Relaxed crystal structures

YGa8Al7As16 (I-42m), relaxed in HSE06:
{"group": "I-42m", "cell": {"a": 11.476, "c": 11.46}, "sites": [["Y", "2a", 0, 0, 0], ["Al", "2b", 0, 0, 0.5], ["Al", "4c", 0, 0.5, 0], ["Al", "8i", 0.2536, 0.2536, 0.0014], ["Ga", "16j", 0.2539, 0.001, 0.2541], ["As", "8i", 0.1376, 0.1376, 0.1371], ["As", "8i", 0.3772, 0.3772, 0.1252], ["As", "16j", 0.3772, 0.1259, 0.3777]]}

YAs (F-43m), relaxed in HSE06:
{"group": "F-43m", "cell": {"a": 6.453}, "sites": [["Y", "4a", 0, 0, 0], ["As", "4c", 0.25, 0.25, 0.25]]}

TlGa8Al7As16 (I-42m), relaxed in HSE06:
{"group": "I-42m", "cell": {"a": 11.429, "c": 11.428}, "sites": [["Tl", "2a", 0, 0, 0], ["Al", "2b", 0, 0, 0.5], ["Al", "4c", 0, 0.5, 0], ["Al", "8i", 0.2522, 0.2522, 0.0002], ["Ga", "16j", 0.2523, 0.0004, 0.2525], ["As", "8i", 0.1335, 0.1335, 0.1333], ["As", "8i", 0.3762, 0.3762, 0.1249], ["As", "16j", 0.3765, 0.1256, 0.3768]]}

Ga8Al7BiAs16 (I-42m), relaxed in HSE06:
{"group": "I-42m", "cell": {"a": 11.487, "c": 11.482}, "sites": [["Bi", "2a", 0, 0, 0], ["Al", "2b", 0, 0, 0.5], ["Al", "4c", 0, 0.5, 0], ["Al", "8i", 0.2539, 0.2539, 0.0003], ["Ga", "16j", 0.2542, 0.0002, 0.2544], ["As", "8i", 0.141, 0.141, 0.1406], ["As", "8i", 0.3771, 0.3771, 0.125], ["As", "16j", 0.3773, 0.1257, 0.3777]]}

Ga8Al7SbAs16 (I-42m), relaxed in HSE06:
{"group": "I-42m", "cell": {"a": 11.474, "c": 11.468}, "sites": [["Sb", "2a", 0, 0, 0], ["Al", "2b", 0, 0, 0.5], ["Al", "4c", 0, 0.5, 0], ["Al", "8i", 0.2535, 0.2535, 0.0003], ["Ga", "16j", 0.2538, -0.0001, 0.2539], ["As", "8i", 0.1389, 0.1389, 0.1386], ["As", "8i", 0.3768, 0.3768, 0.125], ["As", "16j", 0.3769, 0.1256, 0.3775]]}

Ga8Al7PbAs16 (Fmm2), relaxed in r2SCAN:
{"group": "Fmm2", "cell": {"a": 32.38, "b": 16.121, "c": 11.466}, "sites": [["Pb", "8d", 0.1179, 0, 0.0232], ["Al", "4a", 0, 0, -0.0203], ["Al", "4a", 0, 0, 0.5053], ["Al", "8d", 0.1245, 0, 0.5011], ["Al", "8d", 0.2522, 0, -0.0017], ["Al", "8c", 0, 0.2432, 0.0082], ["Al", "16e", 0.1256, 0.2507, -0.0023], ["Al", "8b", 0.25, 0.25, 0.0001], ["Ga", "16e", 0.0606, 0.1293, 0.2631], ["Ga", "16e", 0.0635, 0.1275, 0.746], ["Ga", "16e", 0.1888, 0.1253, 0.2508], ["Ga", "16e", 0.1882, 0.1259, 0.7471], ["As", "8d", 0.0403, 0, 0.1605], ["As", "8d", 0.1938, 0, 0.1313], ["As", "8d", 0.0627, 0, 0.6256], ["As", "8d", 0.1864, 0, 0.6242], ["As", "16e", 0.0633, 0.2459, 0.1249], ["As", "16e", 0.1877, 0.2491, 0.1229], ["As", "8c", 0, 0.1274, 0.8678], ["As", "8c", 0, 0.1312, 0.3922], ["As", "16e", 0.1258, 0.1306, 0.8673], ["As", "16e", 0.1255, 0.1232, 0.3751], ["As", "16e", 0.2504, 0.1258, 0.3761]]}

Ga8Al7PbAs15S (Cm), relaxed in HSE06:
{"group": "Cm", "cell": {"a": 11.431, "b": 16.093, "c": 9.865, "beta": 124.32}, "sites": [["Pb", "2a", 1.0354, 0, 1.0333], ["S", "2a", 0.3385, 0, 0.3378], ["Al", "2a", 0.5022, 0, 0.0043], ["Al", "4b", 0.2532, 0.2484, 0.5015], ["Al", "2a", 0.2613, 0, 0.5094], ["Al", "2a", 0.7471, 0, 0.4929], ["Al", "4b", 0.4949, 0.2488, -0.0028], ["Ga", "4b", 0.3884, 0.1294, 0.259], ["Ga", "4b", 0.6203, 0.1265, 0.7471], ["Ga", "4b", 0.3715, 0.3728, 0.2449], ["Ga", "4b", 0.1221, 0.1236, 0.7415], ["As", "4b", 0.3616, 0.3685, -0.0088], ["As", "2a", -0.0079, 0, 0.7276], ["As", "2a", 0.5024, 0, 0.7576], ["As", "2a", 0.7483, 0, 0.2459], ["As", "4b", 0.3705, 0.1224, -0.0027], ["As", "4b", 0.6318, 0.1275, 0.5036], ["As", "4b", 0.4971, 0.2513, 0.7473], ["As", "4b", 0.2448, 0.2476, 0.2473], ["As", "4b", 0.1243, 0.124, 0.4908]]}

YbGa7Al7SiAs16 (C2), relaxed in HSE06:
{"group": "C2", "cell": {"a": 16.238, "b": 11.4, "c": 8.12, "beta": 89.96}, "sites": [["Yb", "2a", 0, -0.009, 0], ["Si", "2b", 0, 0.0092, 0.5], ["Al", "2a", 0, 0.501, 0], ["Al", "4c", 0.245, 0.0028, 0.4992], ["Al", "4c", 0.1263, 0.2546, 0.2569], ["Al", "4c", 0.1268, 0.748, 0.2499], ["Ga", "2b", 0, 0.5033, 0.5], ["Ga", "4c", 0.2557, -0.0009, -0.0009], ["Ga", "4c", 0.1267, 0.255, 0.7427], ["Ga", "4c", 0.1267, 0.7477, 0.7506], ["As", "4c", 0.0003, 0.1362, 0.2722], ["As", "4c", 0.1421, 0.8611, 0.0011], ["As", "4c", 0.119, 0.879, 0.4996], ["As", "4c", 0.0003, 0.6265, 0.2483], ["As", "4c", 0.2487, 0.1245, 0.7461], ["As", "4c", 0.2481, 0.1245, 0.2521], ["As", "4c", 0.1292, 0.3835, 0.4993], ["As", "4c", 0.1205, 0.3735, 0.0005]]}

ZnGa7Al7PbAs16 (C2), relaxed in HSE06:
{"group": "C2", "cell": {"a": 16.184, "b": 11.424, "c": 8.095, "beta": 89.97}, "sites": [["Pb", "2a", 0, 0.0002, 0], ["Zn", "2b", 0, 0.501, 0.5], ["Al", "2a", 0, 0.5052, 0], ["Al", "4c", 0.2496, -0.002, 0.5001], ["Al", "4c", 0.129, 0.2547, 0.2535], ["Al", "4c", 0.1236, 0.7464, 0.2534], ["Ga", "2b", 0, -0.0036, 0.5], ["Ga", "4c", 0.2547, 0.0026, -0.0003], ["Ga", "4c", 0.1294, 0.2554, 0.7457], ["Ga", "4c", 0.1236, 0.7456, 0.746], ["As", "4c", -0.0001, 0.1367, 0.2675], ["As", "4c", 0.1358, 0.8666, -0.0002], ["As", "4c", 0.1249, 0.8745, 0.4994], ["As", "4c", 0.0003, 0.6244, 0.2503], ["As", "4c", 0.2504, 0.1242, 0.7484], ["As", "4c", 0.2497, 0.1237, 0.2514], ["As", "4c", 0.126, 0.3782, 0.4989], ["As", "4c", 0.1226, 0.3751, 0.0004]]}

CuGa7Al7BiAs16 (C2), relaxed in HSE06:
{"group": "C2", "cell": {"a": 16.173, "b": 11.418, "c": 8.086, "beta": 90}, "sites": [["Bi", "2a", 0, 0.0003, 0], ["Cu", "2b", 0, 0.5019, 0.5], ["Al", "2a", 0, 0.5088, 0], ["Al", "4c", 0.2524, -0.0046, 0.5006], ["Al", "4c", 0.1315, 0.2564, 0.2556], ["Al", "4c", 0.121, 0.7446, 0.2554], ["Ga", "2b", 0, -0.0068, 0.5], ["Ga", "4c", 0.2565, 0.0048, 0.0002], ["Ga", "4c", 0.1322, 0.2578, 0.7434], ["Ga", "4c", 0.1206, 0.7433, 0.7435], ["As", "4c", -0.0003, 0.1391, 0.2705], ["As", "4c", 0.1375, 0.8658, -0.0004], ["As", "4c", 0.1257, 0.8747, 0.4996], ["As", "4c", 0.0006, 0.62, 0.2563], ["As", "4c", 0.2517, 0.1242, 0.748], ["As", "4c", 0.2511, 0.1237, 0.2527], ["As", "4c", 0.121, 0.3804, 0.4986], ["As", "4c", 0.1223, 0.3746, 0.0005]]}

BeGa7Al7PbAs16 (C2), relaxed in HSE06:
{"group": "C2", "cell": {"a": 16.093, "b": 11.361, "c": 8.052, "beta": 90.03}, "sites": [["Pb", "2a", 0, -0.0004, 0], ["Be", "2b", 0, 0.5009, 0.5], ["Al", "2a", 0, 0.5051, 0], ["Al", "4c", 0.2515, -0.002, 0.5002], ["Al", "4c", 0.1277, 0.2579, 0.2558], ["Al", "4c", 0.1226, 0.7427, 0.2556], ["Ga", "2b", 0, -0.0042, 0.5], ["Ga", "4c", 0.2523, 0.0022, -0.0003], ["Ga", "4c", 0.1279, 0.2588, 0.7429], ["Ga", "4c", 0.1224, 0.7417, 0.7433], ["As", "4c", 0, 0.1368, 0.2675], ["As", "4c", 0.1341, 0.8623, -0.0005], ["As", "4c", 0.126, 0.8735, 0.4994], ["As", "4c", 0.0005, 0.615, 0.2636], ["As", "4c", 0.2486, 0.1252, 0.7475], ["As", "4c", 0.2481, 0.1247, 0.2524], ["As", "4c", 0.1183, 0.3868, 0.4986], ["As", "4c", 0.1234, 0.3764, 0.0001]]}

CdGa7Al7PbAs16 (C2), relaxed in HSE06:
{"group": "C2", "cell": {"a": 16.254, "b": 11.474, "c": 8.128, "beta": 89.99}, "sites": [["Pb", "2a", 0, 0.0004, 0], ["Cd", "2b", 0, 0.4999, 0.5], ["Al", "2a", 0, 0.5057, 0], ["Al", "4c", 0.2483, -0.0017, 0.5], ["Al", "4c", 0.1299, 0.2521, 0.2517], ["Al", "4c", 0.1243, 0.7493, 0.252], ["Ga", "2b", 0, -0.0031, 0.5], ["Ga", "4c", 0.2565, 0.0027, -0.0001], ["Ga", "4c", 0.1304, 0.2527, 0.7482], ["Ga", "4c", 0.1245, 0.7486, 0.7476], ["As", "4c", -0.0002, 0.1366, 0.2674], ["As", "4c", 0.1371, 0.8696, 0], ["As", "4c", 0.1242, 0.8755, 0.4997], ["As", "4c", 0.0003, 0.632, 0.2401], ["As", "4c", 0.2519, 0.1233, 0.7493], ["As", "4c", 0.251, 0.1231, 0.2505], ["As", "4c", 0.1325, 0.3708, 0.4992], ["As", "4c", 0.122, 0.3743, 0.0006]]}

CdGa7Al7PbAs16 (C2), relaxed in r2SCAN:
{"group": "C2", "cell": {"a": 16.238, "b": 11.466, "c": 8.108, "beta": 89.95}, "sites": [["Pb", "2a", 0, 0.0002, 0], ["Cd", "2b", 0, 0.4998, 0.5], ["Al", "2a", 0, 0.5057, 0], ["Al", "4c", 0.2481, -0.0017, 0.5], ["Al", "4c", 0.1299, 0.2521, 0.2518], ["Al", "4c", 0.1244, 0.749, 0.2522], ["Ga", "2b", 0, -0.0033, 0.5], ["Ga", "4c", 0.2567, 0.0026, -0.0002], ["Ga", "4c", 0.1305, 0.2527, 0.7481], ["Ga", "4c", 0.1246, 0.7485, 0.7477], ["As", "4c", -0.0003, 0.1372, 0.2688], ["As", "4c", 0.1378, 0.8692, 0], ["As", "4c", 0.124, 0.8754, 0.4997], ["As", "4c", 0.0002, 0.6322, 0.24], ["As", "4c", 0.2518, 0.1233, 0.7494], ["As", "4c", 0.251, 0.1231, 0.2504], ["As", "4c", 0.1327, 0.371, 0.4994], ["As", "4c", 0.122, 0.3743, 0.0005]]}
